Relaxed structures from a DFT study of interstitial C at the C core of the basal 30° Shockley partial in SiC (P63mc)

They can include metastable forms and reference structures, such as a clean host or a free molecule. Learned potentials proposed many of the starting structures, and made any amorphous part.

The defect in the dipole's cell (C449Si448), relaxed in r2SCAN:
897
Lattice="19.1785 -20.1684 -0.681 18.2296 20.1684 0.7312 0 0 12.3107" pbc="T T T"
C 15.385 -0.33 0.026
C 19.052 -2.834 0.137
Si 15.48 -2.217 0.148
Si 20.818 -2.2 0.12
Si 11.786 0.272 0.054
C 17.27 -17.956 0.208
Si 20.833 -17.332 0.219
C 15.559 -5.373 0.247
C 20.897 -5.354 0.235
Si 19.105 -4.729 0.215
C 13.728 -2.857 0.21
C 24.433 -2.801 0.181
Si 26.209 -2.137 0.197
C 15.553 -15.434 0.292
C 20.887 -15.442 0.267
Si 19.114 -14.809 0.271
C 19.141 -12.913 0.296
C 24.501 -12.925 0.332
Si 15.586 -12.287 0.324
Si 20.926 -12.29 0.302
C 15.592 -10.402 0.318
C 20.933 -10.398 0.308
Si 17.369 -9.771 0.3
Si 22.715 -9.764 0.333
C 12.033 -7.888 0.338
C 17.361 -7.878 0.276
C 22.706 -7.862 0.322
Si 15.581 -7.258 0.285
Si 20.919 -7.245 0.283
Si 13.778 -4.747 0.275
Si 24.474 -4.697 0.278
C 10.211 -0.461 0.343
C 13.806 -12.902 0.362
C 10.258 -10.389 0.418
C 26.289 -10.403 0.4
Si 12.037 -9.771 0.365
Si 10.257 -7.273 0.392
Si 26.285 -7.212 0.401
C 10.254 -5.397 0.385
C 26.281 -5.3 0.363
Si 10.226 -2.246 0.377
Si 28.071 -9.767 0.467
C 28.067 -7.855 0.488
Si 8.481 -4.781 0.492
C 31.672 -5.35 0.606
Si 29.895 -4.698 0.551
C 8.48 -2.915 0.553
C 29.939 -2.801 0.61
C 3.213 -2.847 0.681
Si 4.99 -2.222 0.668
Si 31.753 -2.191 0.699
Si 8.657 0.254 0.748
C 5.055 -0.33 0.788
C 31.88 -0.297 0.846
Si 3.314 0.312 0.807
Si 30.142 0.345 0.916
Si 35.419 0.321 0.857
C 3.421 2.203 0.907
C 30.203 2.243 1.029
Si 7.044 2.796 0.988
Si 33.74 2.846 0.971
C 7.085 4.693 1.031
Si 5.302 5.341 0.991
C 8.825 2.14 1.062
Si 28.481 2.972 1.143
Si 32.018 5.375 1.071
Si 7.112 7.86 1.063
C 28.492 4.828 1.163
Si 10.703 5.301 1.157
Si 26.711 5.421 1.239
C 10.693 7.215 1.15
C 26.71 7.298 1.229
Si 12.475 7.856 1.222
Si 28.489 7.906 1.168
C 12.466 9.756 1.228
Si 24.926 10.397 1.222
C 24.927 12.278 1.214
C 25 2.253 1.314
Si 12.537 2.79 1.344
C 12.506 4.69 1.27
C 23.184 4.753 1.32
Si 16.08 5.351 1.329
Si 21.406 5.372 1.34
C 16.054 7.247 1.29
C 21.385 7.264 1.309
Si 17.829 7.876 1.308
Si 23.155 7.895 1.283
C 17.818 9.765 1.298
C 23.149 9.774 1.265
Si 14.249 10.391 1.271
Si 19.596 10.397 1.296
C 14.253 12.292 1.291
C 19.601 12.29 1.305
Si 12.472 12.924 1.258
Si 17.826 12.914 1.316
Si 23.156 12.906 1.269
C 23.17 14.788 1.303
Si 16.079 15.438 1.35
Si 21.406 15.429 1.345
Si 25.075 0.352 1.434
C 14.358 2.192 1.412
C 19.711 2.215 1.421
Si 17.924 2.836 1.418
Si 23.226 2.865 1.368
C 17.869 4.726 1.356
C 17.85 14.804 1.351
C 16.129 17.334 1.414
Si 17.918 17.964 1.435
C 18.06 -0.321 1.544
C 23.344 -0.298 1.519
Si 19.809 0.32 1.517
C 17.999 19.859 1.525
C 12.764 -0.36 1.616
Si 14.496 0.295 1.559
C 19.936 -17.961 1.746
C 16.391 -2.846 1.693
C 21.731 -2.823 1.683
Si 18.149 -2.21 1.66
Si 23.502 -2.182 1.683
Si 18.17 -17.33 1.756
C 18.218 -15.44 1.805
Si 16.448 -14.805 1.83
Si 21.794 -14.816 1.816
C 21.82 -12.917 1.84
Si 18.254 -12.291 1.839
C 18.261 -10.402 1.839
Si 20.04 -9.769 1.842
C 14.7 -7.886 1.834
C 20.031 -7.873 1.823
Si 18.248 -7.253 1.809
C 12.911 -5.397 1.837
C 18.225 -5.365 1.765
C 23.582 -5.335 1.819
Si 16.44 -4.739 1.767
Si 21.783 -4.719 1.769
C 27.207 -2.721 1.818
Si 12.848 -2.238 1.754
C 16.472 -12.912 1.855
Si 12.925 -12.275 1.91
Si 23.608 -12.296 1.868
C 12.929 -10.397 1.897
C 23.611 -10.399 1.881
Si 14.706 -9.774 1.86
Si 25.395 -9.762 1.928
C 9.365 -7.894 1.942
C 25.388 -7.849 1.929
Si 12.922 -7.273 1.864
Si 23.598 -7.231 1.865
Si 11.136 -4.783 1.909
Si 27.191 -4.655 1.908
C 11.112 -2.908 1.903
Si 9.366 -9.773 1.964
Si 7.587 -7.285 2.011
Si 28.965 -7.224 2.044
C 7.592 -5.415 2.033
C 28.975 -5.318 2.059
Si 5.833 -4.76 2.108
Si 7.637 -2.264 2.113
Si 29.051 -2.159 2.149
Si 32.58 -4.722 2.169
C 5.86 -2.869 2.179
C 32.63 -2.825 2.237
Si 2.348 -2.21 2.236
C 7.709 -0.373 2.228
Si 34.429 -2.201 2.279
C 2.436 -0.316 2.337
Si 0.675 0.317 2.346
Si 5.981 0.289 2.33
Si 27.636 0.55 2.349
C 34.517 -0.306 2.381
Si 32.761 0.33 2.413
C 29.274 -0.293 2.46
C 6.116 2.177 2.493
C 32.845 2.22 2.504
Si 4.343 2.822 2.465
C 4.394 4.713 2.514
Si 31.093 2.862 2.571
C 31.126 4.751 2.616
Si 8.004 5.305 2.592
C 8.009 7.218 2.608
C 27.621 2.369 2.706
Si 9.789 2.728 2.655
C 9.797 4.645 2.664
Si 29.371 5.419 2.694
C 29.378 7.296 2.7
Si 9.794 7.846 2.678
C 9.788 9.753 2.697
Si 25.853 2.918 2.824
C 25.829 4.791 2.796
Si 13.398 5.329 2.81
Si 24.056 5.396 2.843
C 13.377 7.231 2.775
C 24.044 7.281 2.819
Si 15.155 7.866 2.819
Si 20.494 7.883 2.847
Si 25.819 7.903 2.774
C 15.144 9.759 2.815
C 20.486 9.769 2.832
C 25.817 9.778 2.754
Si 11.569 10.392 2.758
Si 16.925 10.394 2.835
Si 22.261 10.399 2.809
C 11.569 12.301 2.782
C 16.93 12.29 2.85
C 22.266 12.287 2.811
Si 15.151 12.915 2.84
Si 20.493 12.912 2.844
C 11.626 2.135 2.877
C 22.36 2.23 2.926
Si 15.25 2.825 2.938
Si 20.581 2.847 2.946
C 15.196 4.715 2.87
C 20.53 4.735 2.891
Si 18.748 5.36 2.888
C 18.722 7.255 2.852
C 15.176 14.807 2.873
C 20.514 14.799 2.879
Si 18.747 15.435 2.899
C 26.054 -0.247 2.989
Si 22.449 0.335 3.038
C 17.05 2.207 2.967
C 18.794 17.33 2.962
C 15.441 -0.335 3.096
C 20.703 -0.312 3.078
Si 11.846 0.245 3.13
Si 17.173 0.312 3.068
C 19.052 -2.834 3.216
Si 15.505 -2.222 3.224
Si 20.816 -2.199 3.199
C 17.271 -17.957 3.283
Si 20.846 -17.339 3.299
C 20.894 -15.447 3.346
Si 19.118 -14.812 3.349
C 15.569 -5.38 3.325
C 20.897 -5.355 3.314
Si 19.106 -4.729 3.293
C 13.758 -2.877 3.286
C 24.448 -2.788 3.258
Si 26.236 -2.118 3.28
C 15.554 -15.434 3.368
C 13.807 -12.903 3.439
C 19.144 -12.916 3.374
C 24.503 -12.931 3.41
Si 15.587 -12.289 3.401
Si 20.929 -12.294 3.38
C 15.594 -10.405 3.396
C 20.934 -10.401 3.386
Si 12.039 -9.777 3.443
Si 17.371 -9.774 3.377
Si 22.715 -9.766 3.411
C 12.037 -7.897 3.417
C 17.365 -7.881 3.354
C 22.706 -7.864 3.4
Si 15.586 -7.264 3.362
Si 20.919 -7.246 3.361
C 26.283 -5.3 3.439
Si 13.791 -4.764 3.35
Si 24.479 -4.69 3.355
C 10.257 -10.389 3.496
C 26.289 -10.408 3.477
Si 28.071 -9.77 3.543
Si 10.256 -7.297 3.47
Si 26.285 -7.212 3.477
C 10.255 -5.43 3.466
Si 10.252 -2.36 3.475
C 28.067 -7.856 3.565
Si 8.482 -4.819 3.559
Si 29.893 -4.7 3.634
C 8.491 -2.953 3.611
C 31.671 -5.351 3.684
C 29.935 -2.803 3.7
Si 4.998 -2.228 3.74
Si 8.607 0.243 3.718
C 3.218 -2.847 3.757
Si 31.747 -2.187 3.783
C 10.278 -0.525 3.872
C 5.125 -0.336 3.883
C 31.859 -0.293 3.942
Si 3.354 0.305 3.892
Si 35.422 0.321 3.931
Si 30.102 0.353 4.011
C 3.444 2.194 3.989
Si 33.74 2.846 4.047
C 8.829 2.102 4.13
C 30.205 2.241 4.113
Si 7.055 2.785 4.067
C 7.091 4.68 4.111
Si 5.308 5.333 4.069
Si 32.02 5.375 4.148
Si 7.114 7.854 4.141
Si 28.475 2.928 4.23
C 28.487 4.804 4.244
Si 10.698 5.281 4.234
C 10.691 7.201 4.228
Si 28.488 7.906 4.246
C 12.505 4.68 4.342
Si 26.713 5.415 4.317
C 26.71 7.295 4.307
Si 12.473 7.85 4.298
C 12.464 9.752 4.305
C 23.149 9.774 4.342
Si 14.248 10.389 4.348
Si 24.926 10.396 4.3
C 24.928 12.277 4.293
Si 12.471 12.923 4.336
Si 23.156 12.901 4.345
C 25 2.262 4.388
Si 12.544 2.785 4.409
Si 23.226 2.865 4.444
C 17.868 4.726 4.435
C 23.184 4.753 4.397
Si 16.08 5.349 4.407
Si 21.406 5.372 4.418
C 16.054 7.246 4.368
C 21.385 7.264 4.387
Si 17.829 7.875 4.385
Si 23.154 7.895 4.36
C 17.818 9.764 4.375
Si 19.596 10.397 4.373
C 14.252 12.29 4.368
C 19.602 12.29 4.382
Si 17.826 12.914 4.393
C 17.851 14.803 4.427
C 23.169 14.783 4.377
Si 16.079 15.437 4.427
Si 21.407 15.428 4.422
Si 25.114 0.37 4.496
C 14.368 2.19 4.481
C 19.712 2.216 4.5
Si 17.924 2.837 4.497
C 16.131 17.333 4.49
Si 17.92 17.963 4.51
C 12.873 -0.371 4.64
C 18.061 -0.32 4.635
C 23.364 -0.289 4.582
Si 14.564 0.296 4.61
Si 19.809 0.32 4.602
C 18.001 19.858 4.596
Si 18.153 -2.209 4.742
C 19.936 -17.962 4.82
Si 18.169 -17.331 4.832
C 18.227 -5.366 4.845
Si 16.443 -4.74 4.848
Si 21.785 -4.717 4.845
C 16.395 -2.846 4.778
C 21.734 -2.82 4.759
Si 12.892 -2.261 4.821
Si 23.506 -2.174 4.756
C 18.218 -15.441 4.882
Si 16.448 -14.806 4.908
Si 21.801 -14.823 4.895
C 16.472 -12.913 4.934
C 21.824 -12.922 4.918
Si 18.254 -12.292 4.916
Si 23.611 -12.3 4.946
C 18.261 -10.403 4.917
Si 14.708 -9.778 4.938
Si 20.04 -9.77 4.919
C 14.706 -7.893 4.912
C 20.031 -7.874 4.901
Si 12.93 -7.288 4.943
Si 18.249 -7.254 4.887
Si 23.598 -7.232 4.941
C 12.927 -5.416 4.916
C 23.583 -5.336 4.893
C 27.198 -2.731 4.899
Si 12.925 -12.275 4.988
C 12.93 -10.398 4.977
C 23.612 -10.401 4.958
Si 9.365 -9.776 5.044
Si 25.395 -9.762 5.004
C 9.363 -7.898 5.025
C 25.389 -7.849 5.006
Si 11.152 -4.844 4.986
Si 27.188 -4.658 4.986
C 11.156 -2.985 4.966
Si 7.587 -7.287 5.093
Si 28.965 -7.226 5.122
C 7.59 -5.411 5.117
C 28.973 -5.322 5.137
Si 5.82 -4.775 5.186
Si 32.582 -4.724 5.246
Si 7.608 -2.349 5.157
Si 29.022 -2.148 5.228
C 5.84 -2.888 5.255
C 32.636 -2.828 5.312
Si 2.348 -2.211 5.312
C 7.803 -0.473 5.256
Si 34.432 -2.201 5.355
C 10.292 -0.444 5.412
C 2.43 -0.317 5.4
Si 0.671 0.316 5.415
C 29.162 -0.262 5.521
C 34.526 -0.306 5.454
Si 6.052 0.266 5.466
Si 32.773 0.331 5.48
C 6.164 2.153 5.592
C 32.849 2.221 5.581
Si 4.365 2.806 5.552
Si 31.097 2.864 5.644
C 4.406 4.701 5.595
C 9.796 4.615 5.75
C 31.128 4.752 5.693
Si 8.009 5.293 5.674
C 8.012 7.21 5.688
C 27.592 2.373 5.779
Si 9.8 2.681 5.765
Si 29.373 5.421 5.763
C 29.378 7.298 5.774
Si 9.794 7.845 5.753
C 9.787 9.753 5.772
C 25.816 9.776 5.832
Si 11.569 10.391 5.835
Si 25.839 2.929 5.899
C 15.193 4.714 5.948
C 25.823 4.798 5.876
Si 13.397 5.327 5.886
Si 24.052 5.4 5.921
C 13.376 7.229 5.85
C 18.722 7.255 5.93
C 24.042 7.283 5.897
Si 15.155 7.865 5.895
Si 20.494 7.883 5.925
Si 25.818 7.902 5.851
C 15.144 9.758 5.892
C 20.486 9.769 5.91
Si 16.925 10.393 5.912
Si 22.261 10.399 5.887
C 11.569 12.299 5.86
C 16.931 12.29 5.927
C 22.266 12.287 5.89
Si 15.152 12.914 5.917
Si 20.493 12.912 5.921
C 15.178 14.806 5.949
C 9.066 -0.351 6.042
C 25.949 -0.284 6.045
C 11.649 2.133 5.952
C 17.044 2.207 6.046
C 22.363 2.23 6.004
Si 15.245 2.825 6.017
Si 20.582 2.847 6.025
C 20.531 4.735 5.969
Si 18.748 5.36 5.966
C 20.515 14.799 5.956
Si 18.747 15.435 5.976
C 18.794 17.329 6.038
Si 11.93 0.256 6.08
Si 22.461 0.335 6.109
Si 27.591 0.554 6.143
C 15.42 -0.332 6.191
C 20.711 -0.311 6.158
Si 17.163 0.312 6.159
C 19.055 -2.834 6.297
C 24.432 -2.801 6.337
Si 15.505 -2.22 6.309
Si 20.82 -2.199 6.278
C 17.269 -17.957 6.36
Si 20.839 -17.336 6.373
C 15.553 -15.434 6.446
C 20.891 -15.445 6.422
Si 19.116 -14.811 6.426
C 17.364 -7.88 6.432
Si 15.586 -7.262 6.441
Si 20.92 -7.245 6.438
C 15.567 -5.377 6.404
C 20.898 -5.354 6.391
Si 13.79 -4.76 6.434
Si 19.107 -4.729 6.372
Si 24.474 -4.697 6.433
C 13.755 -2.867 6.374
Si 26.209 -2.137 6.352
C 13.806 -12.903 6.518
C 19.143 -12.915 6.452
C 24.507 -12.934 6.488
Si 15.586 -12.289 6.48
Si 20.928 -12.292 6.456
C 15.594 -10.404 6.475
C 20.934 -10.4 6.463
Si 12.038 -9.776 6.522
Si 17.371 -9.773 6.455
Si 22.716 -9.765 6.487
C 12.034 -7.893 6.496
C 22.707 -7.863 6.477
C 10.244 -5.42 6.547
C 26.281 -5.3 6.518
Si 10.22 -2.45 6.471
C 10.257 -10.39 6.576
C 26.289 -10.406 6.553
Si 28.072 -9.769 6.62
C 28.067 -7.856 6.642
Si 10.251 -7.295 6.553
Si 26.285 -7.212 6.555
Si 8.464 -4.809 6.656
Si 29.895 -4.699 6.706
C 8.451 -2.918 6.707
C 31.672 -5.35 6.761
C 3.213 -2.849 6.836
C 29.939 -2.801 6.765
Si 4.988 -2.228 6.826
Si 31.752 -2.191 6.854
C 5.076 -0.336 6.939
C 31.879 -0.297 7.001
Si 3.324 0.308 6.953
Si 35.418 0.321 7.007
Si 30.142 0.344 7.071
C 3.432 2.197 7.062
Si 33.74 2.845 7.125
C 30.203 2.243 7.185
Si 7.081 2.761 7.183
C 7.106 4.668 7.197
Si 5.314 5.327 7.15
Si 32.018 5.375 7.227
Si 7.115 7.857 7.217
C 8.918 2.14 7.345
Si 28.481 2.972 7.299
C 28.492 4.828 7.318
Si 10.702 5.297 7.312
C 10.691 7.211 7.301
Si 28.488 7.904 7.325
C 12.503 4.689 7.418
Si 26.711 5.42 7.395
C 16.053 7.246 7.445
C 26.709 7.298 7.385
Si 12.474 7.853 7.374
Si 23.154 7.895 7.439
C 12.465 9.754 7.382
C 23.149 9.775 7.421
Si 14.249 10.39 7.425
Si 24.926 10.396 7.38
C 14.253 12.291 7.446
C 24.927 12.278 7.374
Si 12.472 12.923 7.413
Si 23.154 12.901 7.426
C 25.001 2.253 7.47
Si 12.541 2.799 7.504
Si 23.226 2.865 7.524
C 17.867 4.726 7.512
C 23.184 4.753 7.476
Si 16.078 5.349 7.485
Si 21.406 5.372 7.496
C 21.385 7.264 7.465
Si 17.828 7.875 7.463
C 17.818 9.765 7.453
Si 19.596 10.397 7.451
C 19.602 12.291 7.46
Si 17.826 12.914 7.471
C 17.85 14.803 7.505
C 23.168 14.783 7.461
Si 16.079 15.438 7.504
Si 21.404 15.427 7.501
Si 25.075 0.353 7.591
C 14.353 2.191 7.561
C 19.709 2.216 7.578
Si 17.921 2.837 7.575
C 16.129 17.333 7.567
Si 17.918 17.963 7.588
C 12.709 -0.354 7.716
C 18.056 -0.32 7.714
C 23.345 -0.297 7.677
Si 8.991 0.284 7.744
Si 14.48 0.298 7.687
Si 19.807 0.32 7.681
C 17.998 19.858 7.67
C 21.732 -2.823 7.841
Si 18.15 -2.209 7.822
Si 23.502 -2.182 7.84
C 19.931 -17.96 7.896
Si 18.166 -17.329 7.908
C 18.225 -5.364 7.922
Si 16.441 -4.737 7.928
Si 21.783 -4.718 7.925
C 16.391 -2.843 7.859
Si 12.846 -2.238 7.894
C 18.216 -15.439 7.959
Si 16.447 -14.805 7.985
Si 21.792 -14.812 7.972
C 16.472 -12.912 8.011
C 21.819 -12.915 7.996
Si 18.253 -12.29 7.994
Si 23.609 -12.297 8.022
C 18.26 -10.401 7.995
C 23.612 -10.399 8.034
Si 14.705 -9.772 8.016
Si 20.04 -9.769 7.997
C 14.698 -7.884 7.989
C 20.031 -7.872 7.979
Si 12.92 -7.272 8.021
Si 18.248 -7.252 7.965
Si 23.598 -7.231 8.02
C 12.907 -5.39 7.992
C 23.582 -5.335 7.974
C 11.102 -2.891 8.02
C 27.207 -2.721 7.973
Si 12.925 -12.274 8.067
C 12.928 -10.395 8.055
Si 9.365 -9.773 8.124
Si 25.395 -9.761 8.081
C 9.361 -7.894 8.105
C 25.388 -7.849 8.083
Si 11.131 -4.791 8.062
Si 27.191 -4.654 8.063
Si 7.585 -7.28 8.175
Si 28.966 -7.223 8.199
C 7.587 -5.404 8.203
C 28.975 -5.317 8.214
Si 5.823 -4.759 8.27
Si 32.58 -4.722 8.324
C 5.836 -2.871 8.341
Si 7.587 -2.235 8.323
Si 29.052 -2.159 8.304
C 32.631 -2.825 8.392
Si 2.342 -2.21 8.391
Si 34.429 -2.201 8.433
C 2.418 -0.315 8.475
C 34.518 -0.306 8.534
Si 0.664 0.318 8.491
Si 5.911 0.306 8.524
Si 27.636 0.55 8.505
C 7.571 -0.368 8.609
C 29.274 -0.293 8.615
Si 32.761 0.33 8.567
Si 4.334 2.831 8.626
C 6.103 2.187 8.664
C 32.845 2.22 8.659
Si 31.093 2.862 8.726
C 4.391 4.719 8.671
C 9.809 4.692 8.847
C 31.126 4.751 8.772
Si 8.007 5.317 8.758
Si 29.371 5.419 8.849
C 8.009 7.226 8.765
Si 9.796 7.852 8.832
C 27.621 2.369 8.862
Si 9.827 2.806 8.89
C 13.376 7.234 8.928
C 29.378 7.297 8.856
Si 25.819 7.903 8.93
C 9.788 9.757 8.85
C 25.816 9.778 8.911
Si 11.571 10.394 8.913
C 11.57 12.302 8.937
C 11.649 2.188 9.049
Si 25.853 2.918 8.979
C 15.191 4.714 9.024
C 20.529 4.736 9.046
C 25.829 4.791 8.952
Si 13.396 5.333 8.968
Si 18.747 5.36 9.044
Si 24.056 5.397 8.998
C 18.722 7.255 9.008
C 24.044 7.282 8.975
Si 15.155 7.867 8.973
Si 20.494 7.883 9.002
C 15.144 9.76 8.97
C 20.485 9.769 8.988
Si 16.925 10.394 8.99
Si 22.261 10.4 8.966
C 16.931 12.291 9.005
C 22.265 12.287 8.969
Si 15.152 12.916 8.994
Si 20.492 12.912 9
C 15.177 14.808 9.027
C 20.513 14.799 9.035
C 26.055 -0.247 9.145
C 17.038 2.207 9.122
C 22.359 2.23 9.082
Si 15.24 2.824 9.098
Si 20.579 2.847 9.102
Si 18.745 15.435 9.054
C 18.79 17.328 9.116
C 10.106 -0.379 9.206
C 20.702 -0.312 9.237
Si 11.808 0.297 9.249
Si 17.137 0.311 9.227
Si 22.448 0.335 9.195
C 15.376 -0.328 9.256
C 17.269 -17.956 9.437
C 13.727 -2.852 9.443
C 19.051 -2.834 9.375
C 24.449 -2.788 9.413
Si 15.481 -2.216 9.382
Si 20.816 -2.199 9.357
Si 26.237 -2.118 9.436
Si 20.828 -17.329 9.451
C 15.553 -15.433 9.523
C 20.885 -15.439 9.5
Si 19.112 -14.807 9.504
C 19.141 -12.912 9.53
Si 20.926 -12.289 9.534
C 20.933 -10.398 9.541
Si 17.369 -9.77 9.533
C 17.36 -7.877 9.509
Si 15.58 -7.256 9.519
Si 20.919 -7.245 9.516
C 15.558 -5.371 9.48
C 20.896 -5.354 9.47
Si 13.778 -4.745 9.512
Si 19.105 -4.729 9.45
Si 24.48 -4.69 9.51
C 13.807 -12.902 9.595
C 24.501 -12.923 9.566
Si 15.586 -12.286 9.557
C 15.592 -10.401 9.552
C 26.289 -10.401 9.632
Si 12.037 -9.77 9.599
Si 22.715 -9.764 9.565
C 12.032 -7.886 9.573
C 22.706 -7.863 9.555
Si 10.253 -7.276 9.628
Si 26.286 -7.211 9.632
C 10.247 -5.399 9.618
C 26.283 -5.3 9.594
Si 10.197 -2.243 9.558
C 10.257 -10.387 9.654
Si 28.072 -9.766 9.698
C 28.067 -7.854 9.72
Si 8.476 -4.775 9.731
C 31.672 -5.35 9.839
Si 29.893 -4.699 9.789
C 8.469 -2.902 9.791
C 3.204 -2.849 9.916
C 29.936 -2.803 9.855
Si 4.975 -2.217 9.908
Si 31.748 -2.187 9.938
C 5.016 -0.325 10.029
Si 3.291 0.315 10.042
C 31.86 -0.293 10.098
Si 35.42 0.322 10.085
C 3.414 2.207 10.139
Si 8.62 0.26 10.171
Si 30.103 0.353 10.166
Si 7.039 2.802 10.238
Si 33.739 2.847 10.202
Si 5.301 5.343 10.227
C 8.834 2.15 10.332
C 30.206 2.241 10.269
C 7.086 4.696 10.269
Si 32.019 5.376 10.304
Si 7.112 7.863 10.296
Si 28.476 2.928 10.385
C 28.487 4.804 10.4
Si 10.71 5.324 10.404
C 10.696 7.23 10.387
Si 28.488 7.908 10.402
C 25 2.262 10.544
C 12.508 4.703 10.505
Si 26.714 5.415 10.473
C 16.053 7.246 10.523
C 21.385 7.264 10.543
C 26.711 7.295 10.462
Si 12.478 7.861 10.455
Si 17.828 7.875 10.541
Si 23.154 7.895 10.516
C 12.468 9.759 10.461
C 17.818 9.765 10.53
C 23.149 9.775 10.498
Si 14.25 10.393 10.503
Si 19.596 10.397 10.529
Si 24.926 10.398 10.458
C 14.253 12.293 10.524
C 19.601 12.29 10.538
C 24.926 12.28 10.452
Si 12.472 12.924 10.491
Si 17.826 12.914 10.549
Si 23.154 12.906 10.504
C 23.167 14.788 10.539
C 14.356 2.198 10.645
Si 12.546 2.809 10.593
Si 23.226 2.866 10.599
C 17.866 4.725 10.589
C 23.184 4.754 10.552
Si 16.077 5.349 10.563
Si 21.406 5.372 10.573
C 17.85 14.803 10.583
Si 16.079 15.438 10.582
Si 21.402 15.428 10.58
C 16.129 17.333 10.645
C 23.365 -0.289 10.736
Si 25.114 0.37 10.651
C 19.706 2.215 10.655
Si 17.918 2.835 10.652
Si 17.918 17.963 10.666
C 17.998 19.859 10.749
C 12.718 -0.337 10.821
C 18.041 -0.321 10.785
Si 14.465 0.302 10.78
Si 19.797 0.32 10.755
C 16.38 -2.841 10.931
C 21.735 -2.821 10.914
Si 18.141 -2.209 10.896
Si 23.507 -2.174 10.912
C 19.927 -17.958 10.976
Si 18.164 -17.328 10.988
C 18.214 -15.438 11.038
Si 21.789 -14.811 11.049
Si 18.246 -7.251 11.042
C 18.221 -5.363 10.999
C 23.583 -5.335 11.048
Si 16.435 -4.735 11.003
Si 21.785 -4.717 11.001
Si 12.826 -2.221 10.978
Si 16.446 -14.804 11.063
C 16.471 -12.911 11.089
C 21.818 -12.913 11.073
Si 12.925 -12.272 11.143
Si 18.252 -12.289 11.072
Si 23.607 -12.293 11.101
C 12.928 -10.394 11.131
C 18.26 -10.4 11.073
C 23.611 -10.396 11.113
Si 14.704 -9.77 11.093
Si 20.039 -9.768 11.075
C 14.696 -7.881 11.067
C 20.029 -7.872 11.056
Si 12.917 -7.263 11.098
Si 23.598 -7.231 11.097
C 12.901 -5.382 11.069
Si 11.126 -4.752 11.132
Si 27.189 -4.658 11.142
C 11.09 -2.869 11.095
C 27.198 -2.731 11.054
Si 9.366 -9.768 11.2
Si 25.395 -9.759 11.16
C 9.364 -7.887 11.18
C 25.389 -7.847 11.161
Si 7.587 -7.274 11.249
Si 28.965 -7.225 11.277
C 7.591 -5.4 11.273
C 28.973 -5.321 11.293
Si 5.829 -4.753 11.343
Si 32.582 -4.723 11.401
C 5.847 -2.864 11.414
Si 7.618 -2.246 11.381
Si 29.023 -2.148 11.383
C 32.636 -2.827 11.468
Si 2.339 -2.209 11.471
Si 34.432 -2.201 11.511
C 7.643 -0.366 11.574
C 2.406 -0.314 11.567
C 34.528 -0.306 11.611
Si 0.657 0.319 11.577
Si 5.934 0.298 11.573
Si 32.774 0.331 11.637
C 29.163 -0.262 11.676
C 6.098 2.186 11.73
C 32.849 2.221 11.737
Si 4.33 2.83 11.699
C 4.388 4.72 11.747
Si 31.097 2.864 11.8
C 31.128 4.753 11.848
Si 8.006 5.315 11.83
C 8.01 7.227 11.842
C 27.593 2.373 11.935
Si 9.798 2.743 11.916
C 9.8 4.663 11.903
Si 29.373 5.422 11.918
C 29.379 7.298 11.929
Si 9.795 7.857 11.913
C 9.788 9.761 11.93
C 25.823 4.798 12.031
Si 13.399 5.335 12.049
C 13.378 7.237 12.01
Si 25.819 7.904 12.006
C 15.145 9.761 12.048
C 25.817 9.779 11.987
Si 11.571 10.395 11.991
Si 22.261 10.4 12.043
C 11.57 12.302 12.015
C 22.265 12.288 12.046
C 11.636 2.17 12.117
Si 25.839 2.929 12.054
C 15.194 4.715 12.105
C 20.53 4.735 12.123
Si 18.748 5.36 12.121
Si 24.053 5.4 12.076
C 18.722 7.255 12.085
C 24.043 7.284 12.052
Si 15.156 7.868 12.052
Si 20.494 7.883 12.08
C 20.485 9.769 12.065
Si 16.926 10.394 12.068
C 16.931 12.291 12.083
Si 15.152 12.916 12.073
Si 20.492 12.913 12.078
C 15.178 14.807 12.105
C 20.512 14.799 12.114
Si 18.745 15.435 12.133
C 25.949 -0.284 12.2
C 17.041 2.207 12.202
C 22.363 2.23 12.158
Si 15.243 2.824 12.178
Si 20.581 2.846 12.178
C 18.788 17.329 12.196
C 20.709 -0.312 12.306
Si 17.139 0.311 12.306
Si 22.459 0.335 12.261
Si 27.591 0.554 12.298
